Relaxed surfaces of FeMg2Ti3N6 (P2/m)

Miller indices refer to the conventional cell with roughly a = 15.5 Å, b = 3.0 Å, c = 6.0 Å, beta = 125.2°. A slab's termination, or an adsorbate's site, needn't be the most stable one. Unless it was free, the lattice is the bulk crystal's, which may come from another functional.

A (31-2) slab with H added as an adsorbate (8 Fe, 1 H, 16 Mg, 48 N and 24 Ti atoms, net moment 0.6 μB), relaxed in r2SCAN with the first 48 atoms held:
97
Lattice="8.5122 0 0 -4.2045 12.8058 0 0 0 21.217" pbc="T T F"
N 2.084 0.07 6.119
N 4.166 2.105 6.068
Mg 6.352 2.112 6.088
Mg 4.251 4.251 6.123
N 2.067 4.384 6.11
N -2.183 8.421 6.089
Mg 0.013 8.568 6.124
N 4.201 10.553 6.097
Mg -2.12 10.71 6.104
N 2.213 12.754 6.063
Fe 4.296 0.031 6.204
Fe -0.031 0.096 6.229
N 0.068 2.243 6.175
N 6.473 4.369 6.225
N 0.03 6.376 6.237
N 4.274 6.441 6.238
N 2.21 8.463 6.23
N 0.116 10.715 6.21
Ti 2.221 2.008 6.254
Ti 0.072 4.251 6.301
Ti 2.157 6.378 6.334
Ti -2.106 6.459 6.329
Ti 4.304 8.591 6.3
Ti 2.232 10.817 6.278
Ti 0.023 2.001 8.23
N 2.095 2.112 8.194
Ti 6.386 4.148 8.245
N -0.013 4.312 8.236
N 4.244 8.506 8.237
N 2.149 10.633 8.238
Ti -0.045 10.797 8.225
N 8.491 0.055 8.318
Mg 4.279 2.083 8.284
N 6.444 2.207 8.326
Mg 2.179 4.216 8.318
N -2.096 6.415 8.286
N 2.161 6.423 8.283
Ti 4.297 6.369 8.317
Ti 0.026 6.465 8.321
Mg -2.083 8.618 8.307
Ti 2.12 8.64 8.271
Mg 4.354 10.746 8.32
Fe -2.039 12.78 8.252
N 0.099 12.761 8.261
Fe 2.213 12.795 8.255
N 4.345 4.341 8.37
N 0.084 8.496 8.355
N -2.015 10.702 8.356
N 6.349 0.06 10.446
N -0.031 2.135 10.364
Mg 2.113 2.083 10.39
Mg 0.038 4.211 10.405
Ti 4.346 4.194 10.435
N 6.383 4.334 10.363
Ti -2.075 6.352 10.387
N 0.055 6.411 10.425
N 4.3 6.409 10.429
Ti 2.17 6.451 10.392
N 2.119 8.514 10.365
Mg 4.287 8.607 10.399
N 0.02 10.633 10.413
Mg 2.173 10.761 10.436
Ti -2.042 10.855 10.439
N -2.03 12.774 10.4
Fe 4.274 0.042 10.478
Fe 8.486 0.057 10.452
Ti 6.517 2.032 10.484
N 4.314 2.2 10.481
N 2.223 4.325 10.48
N -2.032 8.504 10.477
Ti 0.084 8.667 10.466
N 4.349 10.711 10.562
Ti 4.267 2.016 12.442
Ti 2.182 4.228 12.417
Ti 0.082 6.352 12.386
Ti 4.302 6.455 12.381
Ti -2.092 8.525 12.396
Ti 4.404 10.791 12.446
Fe 2.163 0.052 12.505
Fe 6.496 0.125 12.487
N 6.331 2.161 12.528
N 4.239 4.38 12.497
N 2.181 6.39 12.479
N -2.091 6.457 12.477
N -0.032 8.458 12.491
N -2.143 10.594 12.528
N 4.212 0.093 12.644
Mg 0.069 2.156 12.608
N 2.243 2.272 12.621
Mg 6.442 4.277 12.591
N 0.127 4.414 12.631
Mg 2.203 8.54 12.584
N 4.398 8.457 12.611
Mg 0.044 10.754 12.607
N -4.166 12.751 12.632
N 2.233 10.661 12.829
H 2.242 10.795 13.847

A (31-2) slab with OH added as an adsorbate (8 Fe, 1 H, 16 Mg, 48 N, 1 O and 24 Ti atoms, net moment 0.4 μB), relaxed in r2SCAN with the first 48 atoms held:
98
Lattice="8.5122 0 0 -4.2045 12.8058 0 0 0 21.217" pbc="T T F"
N 2.084 0.07 6.119
N 4.166 2.105 6.068
Mg 6.352 2.112 6.088
Mg 4.251 4.251 6.123
N 2.067 4.384 6.11
N -2.183 8.421 6.089
Mg 0.013 8.568 6.124
N 4.201 10.553 6.097
Mg -2.12 10.71 6.104
N 2.213 12.754 6.063
Fe 4.296 0.031 6.204
Fe -0.031 0.096 6.229
N 0.068 2.243 6.175
N 6.473 4.369 6.225
N 0.03 6.376 6.237
N 4.274 6.441 6.238
N 2.21 8.463 6.23
N 0.116 10.715 6.21
Ti 2.221 2.008 6.254
Ti 0.072 4.251 6.301
Ti 2.157 6.378 6.334
Ti -2.106 6.459 6.329
Ti 4.304 8.591 6.3
Ti 2.232 10.817 6.278
Ti 0.023 2.001 8.23
N 2.095 2.112 8.194
Ti 6.386 4.148 8.245
N -0.013 4.312 8.236
N 4.244 8.506 8.237
N 2.149 10.633 8.238
Ti -0.045 10.797 8.225
N 8.491 0.055 8.318
Mg 4.279 2.083 8.284
N 6.444 2.207 8.326
Mg 2.179 4.216 8.318
N -2.096 6.415 8.286
N 2.161 6.423 8.283
Ti 4.297 6.369 8.317
Ti 0.026 6.465 8.321
Mg -2.083 8.618 8.307
Ti 2.12 8.64 8.271
Mg 4.354 10.746 8.32
Fe -2.039 12.78 8.252
N 0.099 12.761 8.261
Fe 2.213 12.795 8.255
N 4.345 4.341 8.37
N 0.084 8.496 8.355
N -2.015 10.702 8.356
N -0.037 2.131 10.354
Mg 2.117 2.101 10.388
Mg 0.035 4.225 10.414
N 6.378 4.353 10.372
N 0.055 6.422 10.438
N 4.312 6.392 10.435
Ti 6.391 6.361 10.4
Ti 2.229 6.452 10.438
N 2.126 8.493 10.356
Mg 4.291 8.583 10.429
N 0.022 10.624 10.383
Mg 2.194 10.743 10.436
N -2.037 12.777 10.424
Fe 0.007 0.049 10.467
Fe 4.259 0.023 10.453
N 6.373 0.071 10.452
Ti 6.5 2.035 10.49
N 4.324 2.198 10.474
Ti 4.341 4.247 10.48
N 2.225 4.334 10.483
N -2.029 8.531 10.485
Ti 0.097 8.673 10.462
N 4.375 10.719 10.519
Ti -2.066 10.818 10.474
Ti 4.238 2.051 12.417
Ti 2.184 4.231 12.429
Ti 0.076 6.346 12.379
Ti -2.065 8.581 12.406
Fe 2.207 0.001 12.486
N 6.348 2.113 12.495
N 4.231 4.269 12.468
N 2.158 6.382 12.461
N -2.08 6.476 12.48
N -0.017 8.473 12.49
N -2.117 10.6 12.515
Ti 4.254 10.838 12.461
Fe 2.149 12.801 12.516
Mg 0.061 2.132 12.607
N 2.242 2.248 12.599
Mg 6.438 4.268 12.623
N 0.121 4.406 12.625
N 4.397 8.457 12.632
Mg 2.2 8.585 12.602
Mg 0.11 10.732 12.623
N 2.299 10.733 12.646
N -4.134 12.768 12.584
N 4.251 0.081 12.658
Ti 4.361 6.53 12.763
O 4.327 6.261 14.607
H 4.499 7.001 15.192

A (31-2) slab (8 Fe, 16 Mg, 48 N and 24 Ti atoms), relaxed in r2SCAN with the first 48 atoms held:
96
Lattice="8.5122 0 0 -4.2045 12.8058 0 0 0 21.217" pbc="T T F"
N 2.084 0.07 6.119
N 4.166 2.105 6.068
Mg 6.352 2.112 6.088
Mg 4.251 4.251 6.123
N 2.067 4.384 6.11
N -2.183 8.421 6.089
Mg 0.013 8.568 6.124
N 4.201 10.553 6.097
Mg -2.12 10.71 6.104
N 2.213 12.754 6.063
Fe 4.296 0.031 6.204
Fe -0.031 0.096 6.229
N 0.068 2.243 6.175
N 6.473 4.369 6.225
N 0.03 6.376 6.237
N 4.274 6.441 6.238
N 2.21 8.463 6.23
N 0.116 10.715 6.21
Ti 2.221 2.008 6.254
Ti 0.072 4.251 6.301
Ti 2.157 6.378 6.334
Ti -2.106 6.459 6.329
Ti 4.304 8.591 6.3
Ti 2.232 10.817 6.278
Ti 0.023 2.001 8.23
N 2.095 2.112 8.194
Ti 6.386 4.148 8.245
N -0.013 4.312 8.236
N 4.244 8.506 8.237
N 2.149 10.633 8.238
Ti -0.045 10.797 8.225
N 8.491 0.055 8.318
Mg 4.279 2.083 8.284
N 6.444 2.207 8.326
Mg 2.179 4.216 8.318
N -2.096 6.415 8.286
N 2.161 6.423 8.283
Ti 4.297 6.369 8.317
Ti 0.026 6.465 8.321
Mg -2.083 8.618 8.307
Ti 2.12 8.64 8.271
Mg 4.354 10.746 8.32
Fe -2.039 12.78 8.252
N 0.099 12.761 8.261
Fe 2.213 12.795 8.255
N 4.345 4.341 8.37
N 0.084 8.496 8.355
N -2.015 10.702 8.356
N 2.122 8.49 10.346
N -0.028 2.131 10.359
Mg 2.114 2.082 10.396
Mg 0.039 4.212 10.409
Ti 4.348 4.19 10.446
N 6.384 4.336 10.362
Ti -2.071 6.365 10.401
N 0.052 6.415 10.429
N 4.306 6.41 10.432
Ti 2.171 6.463 10.406
Mg 4.289 8.616 10.399
N 0.024 10.623 10.392
Mg 2.19 10.749 10.432
N -2.019 12.775 10.399
Fe 4.254 0.034 10.458
Fe -0.01 0.055 10.462
N 6.365 0.069 10.454
Ti 6.515 2.033 10.492
N 4.318 2.198 10.479
N 2.224 4.325 10.48
N -2.032 8.519 10.48
Ti 0.08 8.685 10.47
N 4.372 10.717 10.524
Ti -2.072 10.832 10.483
Ti 4.238 2.011 12.439
Ti 2.165 4.234 12.416
Ti 0.06 6.37 12.389
Ti 4.312 6.455 12.384
Ti -2.115 8.586 12.415
N 6.351 2.115 12.507
N 4.257 4.369 12.489
N 2.193 6.392 12.471
N -2.075 6.452 12.475
N -0.006 8.46 12.495
N -2.112 10.587 12.544
Ti 4.246 10.826 12.463
Fe -2.017 12.735 12.488
Fe 2.169 12.797 12.512
Mg 0.074 2.118 12.612
N 2.265 2.279 12.619
Mg 6.454 4.26 12.593
N 0.139 4.412 12.631
N 4.4 8.442 12.61
Mg 2.216 8.583 12.593
Mg 0.114 10.72 12.629
N 2.3 10.726 12.649
N -4.128 12.761 12.6
N 4.254 0.078 12.656
